Relaxed structures: GaN/In0.25Al0.6875Ga0.0625N on GaN(0001)

Each layer is strained to the substrate's lattice, and an alloy is one quasirandom cell.

A superlattice of the two layers (Al18Ga25In5N48), relaxed in r2SCAN:
96
Lattice="6.364 0 0 -3.182 5.5114 0 0 0 31.2091" pbc="T T T"
N -0.026 1.817 0.563
N -1.62 4.576 0.557
N 1.577 4.582 0.57
N 3.162 1.823 0.812
Ga -0.022 3.659 1.229
Ga 1.542 0.886 1.288
Ga 4.778 0.889 1.3
Ga 3.162 3.69 1.301
N 1.561 0.9 3.247
N -0.017 3.664 3.21
N 4.77 0.901 3.254
N 3.166 3.679 3.254
Ga -0.015 1.833 3.89
Ga 3.165 1.827 3.861
Ga -1.602 4.581 3.891
Ga 1.569 4.58 3.891
N -0.009 1.837 5.848
N 3.172 1.832 5.831
N -1.597 4.587 5.849
N 1.578 4.586 5.849
Ga 1.584 0.916 6.486
Ga 4.761 0.916 6.483
Ga -0.009 3.67 6.498
Ga 3.173 3.667 6.484
N 1.589 0.92 8.447
N 4.77 0.92 8.445
N 3.18 3.675 8.446
N -0.003 3.675 8.456
Ga -0.002 1.836 9.093
Ga 3.181 1.839 9.091
Ga -1.595 4.595 9.093
Ga 1.591 4.596 9.091
N 0.004 1.841 11.055
N 3.186 1.843 11.051
N -1.589 4.6 11.054
N 1.597 4.6 11.052
Ga 1.598 0.926 11.699
Ga 4.775 0.925 11.698
Ga 0.005 3.681 11.69
Ga 3.186 3.679 11.697
N 0.009 3.686 13.645
N 1.603 0.931 13.662
N 4.778 0.93 13.662
N 3.19 3.683 13.661
Ga 0.009 1.854 14.295
Ga 3.19 1.85 14.323
Ga -1.578 4.601 14.298
Ga 1.595 4.601 14.302
N 0.015 1.861 16.251
N 3.196 1.854 16.309
N -1.569 4.603 16.261
N 1.597 4.601 16.267
Al 1.581 0.922 16.832
Al 4.813 0.925 16.827
Al 3.199 3.715 16.842
Al 0.011 3.682 16.857
N 1.473 0.863 18.709
N 4.929 0.866 18.7
N 3.204 3.84 18.727
N 0.012 3.678 18.776
Al 1.607 4.622 19.344
Al 0.017 1.835 19.395
In 3.205 1.843 19.377
Al -1.573 4.622 19.376
N 1.493 4.643 21.227
N -1.468 4.673 21.29
N 0.044 1.855 21.351
N 3.175 1.733 21.47
Al 0.029 3.704 21.918
Al 1.612 0.917 21.994
Ga 4.781 0.894 22.037
In 3.177 3.715 22.082
N 0.161 3.759 23.809
N 1.725 0.985 23.875
N 4.665 0.835 24.039
N 3.07 3.602 24.221
Al 3.175 1.802 24.704
In 0.019 1.86 24.687
In -1.524 4.598 24.734
Al 1.568 4.586 24.707
N 1.543 4.574 26.647
N 3.158 1.801 26.677
N -0.011 1.838 26.835
N -1.588 4.575 26.862
Al 4.758 0.883 27.3
Al 3.143 3.666 27.276
Al 1.57 0.902 27.359
Al -0.001 3.667 27.39
N 1.456 0.84 29.227
N 4.87 0.823 29.187
N 3.147 3.798 29.172
N -0.01 3.662 29.295
Al -1.629 4.581 29.841
Al -0.023 1.807 29.852
In 3.172 1.83 29.913
Al 1.584 4.584 29.865
